Relaxed structures from a DFT study of interstitial C near the interface of SiO2 on the polar faces of 4H-SiC

They can include metastable forms and reference structures, such as a clean host or a free molecule. Learned potentials proposed many of the starting structures, and made any amorphous part.

A periodic cell (C183H16O126Si240, net moment 2 μB), relaxed in HSE06:
565
Lattice="10.6704 11.089 0 -11.524 11.089 0 -0.8096 0.6209 25.9901" pbc="T T T"
C 4.073 4.615 0.468
C 3.642 15.714 0.513
C 3.179 7.614 0.613
C -6.578 12.713 0.646
C 2.749 18.705 0.635
C 0.977 5.285 0.711
C 6.172 6.849 0.67
C -4.934 6.853 0.711
C -2.809 9.012 0.706
C 8.281 9.02 0.705
C -3.532 12.103 0.723
C 7.547 12.125 0.749
C 4.52 12.714 0.659
C -4.433 14.926 0.68
C 0.555 16.378 0.732
C 1.897 2.371 0.771
C -1.072 3.042 0.806
C -1.903 6.055 0.814
C 0.198 8.275 0.816
C -5.78 9.806 0.788
C 5.319 9.815 0.775
C 2.334 10.546 0.771
C -8.77 10.553 0.769
C -0.654 11.184 0.773
C 10.433 11.194 0.779
C 1.48 13.455 0.771
C -1.478 14.116 0.79
C 6.615 14.97 0.792
C -2.327 17.14 0.806
C -0.236 19.369 0.813
Si 2.755 5.836 1.135
Si -7.884 13.98 1.23
Si 3.215 13.977 1.244
Si -5.724 16.161 1.175
Si 2.334 16.933 1.18
Si -6.214 8.077 1.339
Si 4.89 8.082 1.301
Si -4.046 10.306 1.276
Si 7.044 10.315 1.284
Si -4.897 13.239 1.323
Si 5.317 16.209 1.303
Si -3.663 18.397 1.344
Si 0.62 3.571 1.4
Si -2.351 4.31 1.403
Si -0.215 6.57 1.442
Si -3.234 7.307 1.356
Si 1.91 8.804 1.353
Si -1.102 9.484 1.384
Si -7.052 11.035 1.365
Si 4.047 11.034 1.372
Si -10.055 11.742 1.392
Si 1.049 11.736 1.391
Si 6.18 13.255 1.365
Si 0.202 14.653 1.392
Si -2.759 15.381 1.369
Si -0.643 17.662 1.442
Si 1.475 19.9 1.351
Si -1.536 20.579 1.384
Si -1.87 12.433 1.501
Si 9.216 12.445 1.513
C -5.702 16.106 3.027
C 2.757 5.831 3.08
C 2.331 16.926 3.13
C -3.215 7.306 3.237
C -6.215 8.065 3.221
C 4.882 8.055 3.186
C 1.916 8.794 3.246
C -4.049 10.29 3.192
C 7.036 10.296 3.205
C -7.053 11.029 3.243
C 4.045 11.025 3.248
C -4.899 13.205 3.21
C 6.176 13.233 3.249
C -7.891 13.982 3.164
C 3.207 13.981 3.169
C -2.757 15.417 3.241
C 5.307 16.194 3.203
C -3.646 18.395 3.233
C 1.483 19.889 3.237
C 0.635 3.606 3.279
C -2.354 4.348 3.274
C -0.212 6.56 3.294
C -1.087 9.507 3.265
C 1.056 11.745 3.268
C -10.048 11.751 3.269
C -1.901 12.457 3.333
C 9.183 12.469 3.347
C 0.213 14.684 3.267
C -0.642 17.651 3.293
C -1.521 20.602 3.265
Si 4.536 6.243 3.565
Si 2.365 4.137 3.829
Si 6.579 8.547 3.843
Si -4.5 8.557 3.837
Si -6.18 14.443 3.8
Si 1.928 15.209 3.826
Si -4.058 16.65 3.812
Si 4.026 17.425 3.827
Si 0.22 1.893 3.929
Si -0.645 4.838 3.9
Si -3.655 5.586 3.86
Si 1.509 7.062 3.858
Si -1.512 7.793 3.892
Si -7.487 9.302 3.866
Si 3.616 9.294 3.876
Si 0.626 10.018 3.888
Si -2.361 10.735 3.901
Si 8.727 10.741 3.906
Si -5.336 11.495 3.853
Si 5.75 11.511 3.87
Si -8.33 12.264 3.858
Si 2.768 12.264 3.863
Si -0.201 12.973 3.924
Si -3.205 13.7 3.878
Si 7.878 13.715 3.899
Si 4.891 14.471 3.851
Si -1.059 15.917 3.885
Si 1.075 18.156 3.853
Si -1.942 18.883 3.889
Si 0.195 21.11 3.884
C 4.818 5.943 5.295
C -4.517 8.552 5.736
C -5.341 11.463 5.745
C -6.162 14.358 5.715
C 1.928 15.225 5.735
C -3.984 16.642 5.717
C 4.025 17.433 5.731
C 1.066 18.167 5.747
C 0.204 1.9 5.803
C 2.354 4.161 5.755
C -0.662 4.848 5.78
C -3.657 5.59 5.751
C 1.389 7.107 5.756
C -1.55 7.814 5.774
C 6.559 8.56 5.754
C -7.495 9.304 5.759
C 3.568 9.412 5.772
C 0.608 10.042 5.781
C -2.374 10.746 5.78
C 8.722 10.752 5.786
C 5.743 11.515 5.764
C -8.339 12.267 5.759
C 2.748 12.302 5.764
C -0.219 12.986 5.797
C -3.206 13.699 5.762
C 7.873 13.719 5.779
C 4.891 14.472 5.75
C -1.044 15.927 5.764
C -1.947 18.893 5.769
C 0.191 21.12 5.777
C 4.068 6.737 6.107
Si -5.628 16.027 6.316
Si 0.638 3.631 6.391
Si -2.374 4.357 6.38
Si -0.279 6.589 6.382
Si -3.252 7.323 6.367
Si -6.219 8.067 6.371
Si 1.886 8.82 6.397
Si -1.094 9.53 6.403
Si -4.077 10.253 6.395
Si 7.015 10.284 6.406
Si -7.058 11.024 6.385
Si 4.023 11.094 6.403
Si -10.039 11.758 6.405
Si 1.056 11.765 6.408
Si -1.933 12.471 6.383
Si 9.154 12.484 6.391
Si -4.906 13.161 6.37
Si 6.163 13.232 6.386
Si -7.892 13.988 6.38
Si 3.189 14.003 6.392
Si 0.235 14.714 6.38
Si -2.737 15.421 6.364
Si 5.301 16.202 6.365
Si 2.335 16.94 6.384
Si -0.642 17.665 6.366
Si -3.67 18.398 6.356
Si 1.478 19.889 6.389
Si -1.516 20.617 6.4
Si 2.556 5.881 6.516
Si 4.847 8.286 6.505
C -3.247 7.335 8.242
C -2.787 15.442 8.243
C -5.808 16.209 8.193
C 5.295 16.207 8.248
C -0.642 17.673 8.242
C -3.668 18.422 8.23
C 0.636 3.632 8.27
C -2.372 4.36 8.258
C -0.234 6.584 8.262
C -6.217 8.068 8.266
C -9.194 8.802 8.278
C 1.9 8.806 8.289
C -1.09 9.536 8.287
C -4.084 10.277 8.287
C 7.012 10.292 8.299
C -7.064 11.024 8.282
C 4.032 11.048 8.304
C -10.046 11.763 8.293
C 1.052 11.765 8.297
C -1.944 12.477 8.256
C 9.149 12.483 8.261
C -4.937 13.208 8.253
C 6.153 13.223 8.268
C -7.909 13.979 8.279
C 3.185 13.988 8.291
C 0.221 14.719 8.258
C 2.329 16.938 8.281
C -1.517 20.626 8.283
C 2.694 5.844 8.375
C 4.885 8.137 8.362
Si -1.951 6.119 8.837
Si -1.48 14.192 8.848
Si -4.533 14.946 8.823
Si 6.56 14.953 8.842
Si -2.364 17.204 8.817
Si -1.064 3.106 8.857
Si -4.942 6.837 8.893
Si -7.914 7.572 8.917
Si 0.189 8.303 8.912
Si -2.805 9.046 8.908
Si -5.791 9.787 8.92
Si -8.767 10.527 8.914
Si 2.331 10.534 8.927
Si -11.763 11.269 8.909
Si -0.663 11.267 8.911
Si -3.646 12.004 8.916
Si 7.449 12.017 8.924
Si -6.64 12.743 8.934
Si -9.616 13.495 8.925
Si 1.484 13.496 8.929
Si -7.504 15.703 8.906
Si 3.603 15.707 8.922
Si 0.624 16.439 8.909
Si -5.368 17.935 8.875
Si -0.232 19.392 8.899
Si -3.232 20.139 8.904
Si 1.007 5.342 8.968
Si 3.174 7.584 8.953
Si 5.312 9.834 8.981
Si 4.452 12.76 8.954
C -1.051 3.095 10.716
C -1.946 6.125 10.683
C -1.473 14.184 10.707
C -4.547 14.943 10.672
C 6.55 14.943 10.691
C -2.366 17.214 10.665
C -4.939 6.836 10.788
C -7.91 7.574 10.82
C 3.184 7.578 10.846
C 0.188 8.297 10.801
C -2.806 9.048 10.801
C -5.792 9.789 10.824
C -8.773 10.529 10.801
C 2.325 10.531 10.815
C -11.769 11.278 10.8
C -0.67 11.277 10.802
C -3.647 12.015 10.824
C 7.449 12.02 10.833
C -9.621 13.505 10.831
C 1.479 13.504 10.834
C -7.489 15.705 10.816
C 3.606 15.706 10.827
C 0.621 16.435 10.817
C -5.366 17.922 10.776
C -0.238 19.388 10.788
C -3.235 20.139 10.798
C 1.027 5.342 10.858
C 5.308 9.811 10.866
C -6.647 12.743 10.862
C 4.448 12.752 10.88
Si -2.371 4.358 11.1
Si -2.796 15.447 11.083
Si -5.332 5.099 11.392
Si -0.274 6.567 11.418
Si -3.225 7.304 11.394
Si -9.206 8.804 11.416
Si 1.888 8.808 11.434
Si -1.09 9.547 11.401
Si -4.082 10.284 11.439
Si -10.056 11.769 11.407
Si 1.041 11.771 11.414
Si -4.923 13.258 11.443
Si -5.759 16.187 11.383
Si -0.69 17.654 11.392
Si -3.649 18.391 11.382
Si -1.515 20.635 11.394
Si -1.514 1.429 11.46
Si 0.593 3.62 11.473
Si 2.755 5.847 11.46
Si -6.203 8.066 11.464
Si 4.898 8.071 11.471
Si 7.022 10.291 11.457
Si -7.079 11.003 11.477
Si 4.015 11.015 11.502
Si -1.94 12.518 11.454
Si 6.175 13.261 11.459
Si -7.926 13.996 11.496
Si 3.168 14.001 11.507
Si 0.173 14.715 11.457
Si 2.331 16.939 11.454
C -2.362 4.341 12.822
C -2.792 15.43 12.806
C -5.285 5.086 13.27
C -0.295 6.538 13.314
C -3.204 7.273 13.287
C -9.225 8.8 13.289
C 1.87 8.803 13.305
C -1.088 9.563 13.269
C -4.084 10.285 13.326
C 7.02 10.286 13.34
C -10.053 11.771 13.263
C 1.043 11.773 13.27
C -5.712 16.174 13.262
C -0.719 17.624 13.29
C -3.629 18.361 13.277
C -1.512 20.65 13.262
C -1.519 1.455 13.435
C 0.557 3.626 13.42
C 2.779 5.862 13.361
C -6.185 8.06 13.404
C 4.916 8.06 13.411
C -7.083 10.985 13.399
C 4.012 10.99 13.419
C -1.948 12.546 13.428
C -4.909 13.272 13.373
C 6.189 13.272 13.389
C 0.13 14.72 13.408
C 2.35 16.954 13.357
C -7.946 14.015 13.457
C 3.148 14.019 13.467
Si -3.466 5.44 13.795
Si -1.338 15.886 13.836
Si -3.892 16.529 13.783
Si -1.934 18.905 13.84
Si -2.747 2.885 13.88
Si -0.91 4.796 13.854
Si -6.549 6.304 13.92
Si 4.551 6.302 13.921
Si 1.415 7.075 13.902
Si -1.511 7.821 13.854
Si -10.484 10.049 13.88
Si 0.61 10.053 13.89
Si -2.376 10.781 13.929
Si 8.728 10.778 13.936
Si -3.175 13.975 13.866
Si 0.986 18.165 13.89
Si 0.219 1.874 13.998
Si 2.242 4.199 14.041
Si -4.442 8.532 13.96
Si 6.661 8.53 13.963
Si -7.549 9.22 14.031
Si 3.55 9.221 14.041
Si -5.361 11.525 13.961
Si 5.739 11.524 13.974
Si -8.369 12.24 13.958
Si 2.726 12.245 13.971
Si -0.21 12.968 13.994
Si -6.181 14.508 13.954
Si 4.915 14.51 13.964
Si 1.811 15.293 14.042
C -2.386 4.41 15.138
C -2.812 15.5 15.123
H 1.262 7.143 15.35
H 0.823 18.237 15.337
O -6.312 6.168 15.549
O 4.792 6.163 15.548
O -1.57 7.953 15.482
O -10.43 10.215 15.524
O 0.66 10.222 15.534
O -1.987 19.03 15.47
O -4.116 8.571 15.59
O 6.993 8.561 15.591
O -7.78 8.943 15.648
O -2.374 10.521 15.559
O 8.74 10.511 15.564
O -5.466 11.543 15.577
O 5.634 11.535 15.589
O -8.577 12.12 15.588
O 2.513 12.13 15.6
O -6.017 14.721 15.584
O 5.079 14.726 15.593
O 0.422 1.655 15.656
O 1.988 4.488 15.655
O 3.322 8.943 15.656
O -0.011 12.753 15.655
O 1.553 15.581 15.657
Si -2.622 9.013 16.128
Si -3.035 20.089 16.125
H -2.404 4.451 16.222
Si -9.999 11.632 16.216
Si 1.09 11.641 16.223
H -2.829 15.54 16.207
Si -6.344 16.003 16.514
Si 4.748 16.011 16.518
H -0.704 1.769 17.084
Si 2.394 5.139 17.089
O 2.439 6.753 17.091
Si 3.071 8.249 17.115
Si -8.031 8.25 17.107
Si -5.314 11.844 17.142
H -1.137 12.856 17.083
Si 1.962 16.231 17.092
O 2.004 17.845 17.083
Si 5.788 11.842 17.151
O -4.083 12.868 17.326
O 7.018 12.868 17.327
O -7.651 15.662 17.399
O 3.441 15.668 17.401
O -5.26 16.364 17.65
O -4.84 5.285 17.654
O -2.36 8.955 17.694
O -6.646 12.556 17.739
O 4.455 12.554 17.747
O -2.773 20.03 17.691
O -6.576 8.192 17.792
O 4.527 8.192 17.799
O -9.879 11.492 17.816
O 1.213 11.496 17.823
O -1.084 1.556 17.946
O -5.045 10.41 17.857
O 6.063 10.411 17.868
O -1.516 12.637 17.943
O -9.025 9.099 18.061
O 2.074 9.1 18.064
O 1.494 4.589 18.314
O 1.071 15.686 18.326
Si -2.924 13.247 18.384
Si 8.176 13.252 18.385
O -2.394 3.785 18.508
O -2.816 14.868 18.51
Si -5.534 9.075 18.636
Si 5.57 9.075 18.643
O -2.162 6.486 18.711
O -2.587 17.568 18.708
Si -2.722 7.993 18.935
Si -9.626 10.321 18.935
Si 1.471 10.322 18.938
Si -3.141 19.075 18.936
O -4.332 8.077 19.041
O -4.751 19.166 19.045
Si -6.985 13.31 19.136
Si 4.115 13.311 19.141
Si -5.234 5.044 19.248
Si -5.657 16.129 19.244
O -8.547 13.694 19.263
O 2.554 13.698 19.267
O -6.059 14.579 19.412
O 5.041 14.581 19.413
Si -2.416 5.078 19.484
Si -2.839 16.162 19.485
Si 1.872 3.71 19.635
Si 1.452 14.804 19.646
H -6.282 5.942 19.721
O 0.063 10.015 19.656
H -6.702 17.032 19.715
O -0.363 21.108 19.655
O -3.354 12.549 19.779
O 7.748 12.552 19.779
O -6.245 9.563 19.986
O 4.855 9.563 19.991
O -3.89 5.233 20.131
O -4.314 16.316 20.129
O 0.518 3.01 20.175
O -8.594 10.662 20.158
O 2.504 10.662 20.16
O 0.096 14.103 20.184
O -2.063 8.601 20.263
O -6.576 12.258 20.281
O 4.521 12.26 20.288
O -2.479 19.679 20.263
O -1.325 4.851 20.645
O -1.746 15.945 20.646
Si -7.047 10.772 20.668
Si 4.051 10.771 20.671
Si -1.012 9.689 20.815
Si -1.435 20.774 20.816
O 2.428 4.66 20.853
O 2.01 15.744 20.872
Si -0.52 3.597 21.284
O -1.847 10.982 21.31
O 9.246 10.973 21.309
Si -2.85 12.255 21.278
Si 8.248 12.251 21.278
Si -0.944 14.692 21.289
O -1.554 2.457 21.735
O 1.045 6.696 21.748
O -1.986 13.554 21.731
O 0.64 17.786 21.761
O -0.248 9.008 22.07
O -0.665 20.096 22.07
Si 1.651 5.246 22.153
O -6.58 10.689 22.217
O 4.518 10.686 22.22
O -4.171 12.023 22.205
O 6.924 12.024 22.203
Si 1.235 16.332 22.174
O 0.414 4.216 22.474
O -0.011 15.308 22.483
Si 0.191 7.629 22.757
Si -0.222 18.719 22.763
Si -5.464 11.519 23.065
Si 5.629 11.527 23.064
O -1.125 6.783 23.218
O -1.537 17.868 23.219
O 2.542 5.495 23.478
O 2.114 16.58 23.51
O 4.807 12.657 23.845
O -6.278 12.645 23.86
O 1.152 7.914 24.034
O 0.728 19.005 24.047
O -2.271 4.45 24.127
O -2.665 15.531 24.123
O -7.403 14.773 24.204
O 3.691 14.781 24.24
O -1.329 2.028 24.34
O -6.016 5.984 24.325
O -7.155 8.176 24.285
O -4.412 8.23 24.3
O 3.941 8.177 24.256
O 2.399 10.111 24.339
O -4.922 10.627 24.284
O 6.174 10.649 24.293
O -1.71 13.108 24.324
O -6.443 17.076 24.292
O -4.834 19.337 24.27
O -8.708 10.109 24.35
O -2.376 10.367 24.352
O -11.09 11.243 24.352
O 0.017 11.214 24.352
O -8.888 12.66 24.374
O 2.209 12.662 24.387
O -2.805 21.465 24.354
Si -1.509 5.865 24.484
Si -1.917 16.953 24.487
Si -7.839 16.249 24.577
Si 3.257 16.256 24.616
Si -5.773 7.505 24.835
Si 5.33 7.512 24.797
Si -8.65 8.555 24.777
Si 2.449 8.556 24.756
Si -3.771 9.659 24.842
Si 7.322 9.671 24.838
Si -7.438 13.285 24.753
Si 3.661 13.286 24.765
Si -9.59 11.315 24.918
Si 1.515 11.309 24.92
Si -1.445 11.611 24.901
Si 9.641 11.625 24.907
Si -2.292 3.114 25.073
Si -2.682 14.184 25.058
O -0.103 5.644 25.297
O -4.01 13.17 25.339
O -0.512 16.749 25.311
O -2.537 6.754 25.372
O 7.033 13.22 25.364
O -2.96 17.841 25.363
H -5.159 15.477 25.582
H 0.997 3.002 25.668
H -0.628 8.853 25.712
H -6.62 10.438 25.686
H 4.485 10.47 25.673
H 0.59 14.083 25.667
H 5.835 15.578 25.688
H -1.066 19.946 25.709
